Relaxed structures from a DFT study of the aqueous equilibrium [SnF(OH)3(H2O)2] ⇌ [SnF(OH)4(H2O)]⁻ + H⁺

They can include metastable forms and fragments. Learned potentials proposed many of the starting structures.

A dissolved species (1 F, 7 H, 5 O and 1 Sn atoms, singlet), relaxed in B3LYP-D4 in a continuum of water:
14
pbc="F F F"
Sn -0.026 0.164 0.077
F 0.122 1.269 1.758
O -0.006 -0.832 -1.685
O 0.636 -1.451 1.089
O -2.104 -0.429 0.703
O 2.053 0.927 -0.333
O -0.85 1.792 -0.773
H 0.327 -1.736 -1.568
H 0.77 -1.234 2.025
H -2.821 -0.119 0.122
H -2.246 -1.384 0.83
H 2.554 0.403 -0.983
H 2.632 1.014 0.446
H -1.04 1.617 -1.708

A dissolved species (1 F, 5 H, 4 O and 1 Sn atoms, singlet), relaxed in B3LYP-D4 in a continuum of water:
11
pbc="F F F"
Sn 0.033 0.473 -0.26
F 0.094 2.305 -1.067
O 1.996 0.193 -0.17
O -1.005 -0.395 -1.712
O 0.027 -1.627 0.569
O -0.924 1.14 1.346
H 2.468 0.995 -0.449
H -1.297 0.263 -2.364
H -0.849 -2.019 0.736
H 0.542 -1.756 1.384
H -1.085 0.427 1.987

A dissolved species (1 F, 7 H, 5 O and 1 Sn atoms, singlet), relaxed in B3LYP-D4 in a continuum of water:
14
pbc="F F F"
Sn 0.244 -0.431 -0.037
F -0.836 -1.787 -1.025
O 1.779 -0.637 -1.333
O 0.704 1.286 0.921
O -0.832 0.933 -1.516
O -1.75 -0.09 0.994
O 0.691 -1.803 1.374
H 2.432 0.07 -1.213
H 1.551 1.638 0.601
H -0.419 1.81 -1.601
H -0.897 0.58 -2.421
H -2.051 -0.854 1.516
H -1.741 0.664 1.61
H 1.125 -1.378 2.131

A dissolved species (1 F, 7 H, 5 O and 1 Sn atoms, singlet), relaxed in B3LYP-D4 in a continuum of water:
14
pbc="F F F"
Sn 0.47 -0.006 0.453
F 1.072 0.375 2.33
O -0.475 -1.719 0.921
O -0.388 -0.368 -1.635
O -1.57 0.798 1.024
O 0.638 1.901 -0.165
O 2.274 -0.728 -0.107
H -2.301 0.157 0.995
H 0.162 -2.451 0.906
H -1.131 -0.996 -1.673
H 1.548 2.067 -0.457
H 2.252 -1.045 -1.023
H -0.683 0.436 -2.097
H -1.869 1.579 0.527

A dissolved species (1 F, 7 H, 5 O and 1 Sn atoms, singlet), relaxed in B3LYP-D4 in a continuum of water:
14
pbc="F F F"
Sn 0.476 0.151 -0.551
F 1.619 1.538 -1.432
O -0.567 1.865 0.537
O 1.653 0.195 1.083
O -1.043 -1.109 0.618
O 1.173 -1.535 -1.417
O -0.982 0.474 -1.892
H 1.454 -0.554 1.667
H -1.517 1.966 0.35
H -0.741 -2.014 0.813
H 1.927 -1.887 -0.916
H -1.657 -0.22 -1.837
H -0.473 1.861 1.506
H -1.323 -0.732 1.471

A dissolved species with 12 outer waters (1 F, 31 H, 17 O and 1 Sn atoms, singlet), relaxed in B3LYP-D4 in a continuum of water:
50
pbc="F F F"
Sn -1.081 0.244 -0.307
F -2.65 0.176 -1.565
O -0.184 -1.391 -1.142
O -0.206 1.666 -1.498
O -2.139 1.887 0.659
O 0.646 0.618 1.029
O -1.989 -0.869 1.125
H -1.712 -1.805 1.025
H 1.478 0.718 0.483
H 0.768 1.625 -1.417
H 0.726 -1.234 -1.475
H -1.79 2.767 0.346
H -2.087 1.945 1.67
H 0.829 -0.048 1.779
O -1.547 -0.446 3.699
H -2.158 -0.966 4.241
H -1.788 -0.629 2.742
O 0.558 3.18 2.193
H 1.406 3.416 2.597
H 0.686 2.282 1.813
O 1.063 -0.939 3.055
H 0.166 -0.869 3.458
H 1.174 -1.89 2.83
O -1.192 -2.401 -3.432
H -0.886 -2.067 -2.546
H -1.009 -3.352 -3.421
O 0.748 -0.8 -4.647
H 0.319 0.084 -4.542
H 0.056 -1.432 -4.341
O 2.301 -1.028 -2.452
H 1.817 -0.935 -3.319
H 2.901 -1.782 -2.552
O 2.525 1.052 -0.775
H 2.611 0.296 -1.409
H 3.404 1.445 -0.673
O -0.814 -3.441 0.517
H -0.085 -3.557 1.162
H -0.458 -2.805 -0.151
O -0.564 1.58 -4.162
H -0.458 1.641 -3.173
H -0.16 2.388 -4.511
O -1.866 2.226 3.243
H -1.725 1.306 3.571
H -0.97 2.613 3.144
O -0.739 4.034 -0.195
H -0.166 3.946 0.596
H -0.418 3.323 -0.801
O 1.315 -3.635 2.386
H 1.176 -4.242 3.131
H 2.17 -3.898 2.008

A dissolved species (1 F, 6 H, 5 O and 1 Sn atoms, charge -1, singlet), relaxed in B3LYP-D4 in a continuum of water:
13
pbc="F F F"
Sn -0.083 0.323 0.22
F 0.574 1.62 -1.216
O -1.963 0.774 -0.417
O -0.048 1.75 1.685
O 1.827 -0.377 0.422
O -0.802 -1.255 1.314
O -0.132 -1.174 -1.617
H 2.445 0.215 -0.035
H 0.747 -1.323 -2.004
H -2.612 0.258 0.085
H 0.811 1.746 2.135
H -0.077 -1.701 1.778
H -0.688 -0.857 -2.349

A dissolved species (1 F, 4 H, 4 O and 1 Sn atoms, charge -1, singlet), relaxed in B3LYP-D4 in a continuum of water:
10
pbc="F F F"
Sn 0.003 -0.089 0.049
F 1.222 0.399 -1.537
O 0.757 1.475 1.069
O 0.897 -1.887 0.124
O -1.598 0.225 -1.132
O -1.15 -0.684 1.619
H 1.384 1.964 0.511
H 1.576 -1.948 -0.566
H -1.31 0.539 -2.004
H -1.782 0.007 1.866

A dissolved species (1 F, 6 H, 5 O and 1 Sn atoms, charge -1, singlet), relaxed in B3LYP-D4 in a continuum of water:
13
pbc="F F F"
Sn 0.136 0.34 0.129
F 0.574 1.737 -1.287
O -1.819 0.773 -0.295
O 0.385 1.614 1.709
O 2.111 -0.162 0.004
O -0.351 -1.367 1.176
O -0.069 -1.106 -1.699
H 2.272 -0.94 0.56
H 0.738 -1.154 -2.24
H -2.387 0.192 0.234
H -0.445 2.078 1.896
H -0.366 -1.16 2.124
H -0.779 -0.846 -2.311

A dissolved species (1 F, 6 H, 5 O and 1 Sn atoms, charge -1, singlet), relaxed in B3LYP-D4 in a continuum of water:
13
pbc="F F F"
Sn 0.032 0.464 0.061
F 0.484 1.914 -1.294
O -1.914 0.88 -0.393
O 0.098 1.709 1.682
O 2.022 -0.002 -0.039
O -0.443 -1.292 1.033
O -0.091 -0.882 -1.854
H 2.19 -0.768 0.531
H -0.931 -1.365 -1.938
H -2.486 0.263 0.089
H 1.001 1.751 2.033
H -0.566 -1.111 1.978
H 0.605 -1.56 -1.889

A dissolved species (1 F, 6 H, 5 O and 1 Sn atoms, charge -1, singlet), relaxed in B3LYP-D4 in a continuum of water:
13
pbc="F F F"
Sn -0.371 0.371 0.084
F -1.742 1.874 0.175
O 0.784 1.323 -1.314
O 0.827 1.118 1.563
O -1.341 -0.788 1.463
O -1.319 -0.649 -1.414
O 1.213 -1.385 0.005
H 1.384 1.95 -0.882
H 0.519 0.811 2.429
H -2.064 -1.276 1.039
H -1.053 -0.297 -2.277
H 2.121 -1.064 -0.132
H 1.041 -1.988 -0.739

A dissolved species (1 F, 6 H, 5 O and 1 Sn atoms, charge -1, singlet), relaxed in B3LYP-D4 in a continuum of water:
13
pbc="F F F"
Sn -0.116 -0.456 -0.374
F -0.311 -2.102 -1.544
O 1.92 -0.593 -0.177
O 0.12 1.548 0.834
O 0.035 0.701 -2.059
O -2.117 -0.039 -0.283
O -0.301 -1.473 1.397
H 0.115 1.636 -1.819
H 2.345 -0.193 -0.951
H -0.638 1.731 1.415
H 0.563 -1.811 1.677
H -2.515 -0.501 0.471
H 0.901 1.553 1.414

A dissolved species with 12 outer waters (1 F, 30 H, 17 O and 1 Sn atoms, charge -1, singlet), relaxed in B3LYP-D4 in a continuum of water:
49
pbc="F F F"
Sn -0.193 -0.178 -0.601
F 0.308 1.519 -1.653
O -2.149 0.289 -1.098
O -0.299 0.895 1.146
O 1.814 -0.628 -0.435
O -0.736 -1.963 0.215
O -0.067 -1.103 -2.6
H 2.377 0.084 -0.785
H 0.221 -2.072 -2.633
H -2.757 -0.134 -0.472
H 0.574 1.262 1.409
H -0.318 -2.094 1.096
H -0.918 -1.028 -3.108
O -2.513 -0.557 -3.616
H -2.572 -0.218 -2.682
H -3.119 -1.312 -3.654
O 0.396 -2.186 2.829
H 1.2 -1.637 2.677
H -0.276 -1.54 3.141
O -2.763 2.913 -1.351
H -3.726 2.978 -1.423
H -2.573 1.939 -1.286
O 2.748 -3.094 -0.905
H 2.421 -2.173 -0.708
H 2.677 -3.571 -0.065
O 2.11 2.237 1.836
H 1.604 3.073 1.968
H 2.431 2.287 0.907
O 2.61 -0.618 2.159
H 2.356 -0.667 1.201
H 2.471 0.326 2.363
O 0.688 -3.617 -2.642
H -0.045 -3.986 -2.093
H 1.456 -3.55 -2.022
O -1.734 3.171 1.249
H -1.254 2.301 1.204
H -2.138 3.251 0.356
O -1.356 -4.265 -0.919
H -1.178 -3.384 -0.476
H -2.239 -4.183 -1.307
O 2.769 2.19 -0.874
H 1.868 2.119 -1.267
H 3.22 2.895 -1.361
O 0.521 4.519 1.965
H 0.357 4.902 2.84
H -0.346 4.118 1.691
O -1.499 -0.187 3.273
H -1.071 0.262 2.491
H -1.359 0.414 4.02

A dissolved species with 12 outer waters (1 F, 28 H, 16 O and 1 Sn atoms, charge -1, singlet), relaxed in B3LYP-D4 in a continuum of water:
46
pbc="F F F"
Sn 0.415 -0.122 -0.411
F 1.75 -0.123 -2.044
O 1.217 1.652 0.132
O 1.312 -1.786 0.245
O -1.083 -0.24 -1.727
O -0.763 -0.028 1.231
H 1.828 2.004 -0.547
H 1.969 -2.136 -0.393
H -0.838 0.125 -2.614
H -1.722 -0.175 1.095
O -2.807 -3.1 0.692
H -1.894 -3.262 1.056
H -3.361 -3.797 1.074
O 3.177 -2.399 -1.846
H 2.846 -3.078 -2.454
H 2.752 -1.565 -2.141
O -0.65 1.038 -4.119
H -0.376 1.914 -3.741
H 0.115 0.74 -4.634
O -0.285 -3.536 1.58
H -0.119 -3.281 2.517
H 0.3 -2.929 1.06
O -1.013 3.326 -0.394
H -1.756 2.683 -0.467
H -0.252 2.795 -0.071
O 0.36 -2.694 4.161
H -0.328 -2.811 4.833
H 0.415 -1.711 4.017
O -3.561 -0.538 1.137
H -3.85 -0.45 2.057
H -3.361 -1.503 1.011
O 0.395 -0.042 3.624
H 1.23 0.418 3.385
H -0.106 -0.043 2.763
O 2.566 1.366 2.506
H 2.678 2.247 2.894
H 2.101 1.523 1.646
O 0.11 3.397 -2.957
H -0.336 3.418 -2.076
H 1.041 3.166 -2.751
O -3.041 1.439 -0.859
H -3.369 0.914 -0.103
H -2.367 0.831 -1.256
O 2.623 2.381 -2.258
H 3.553 2.556 -2.467
H 2.484 1.416 -2.385
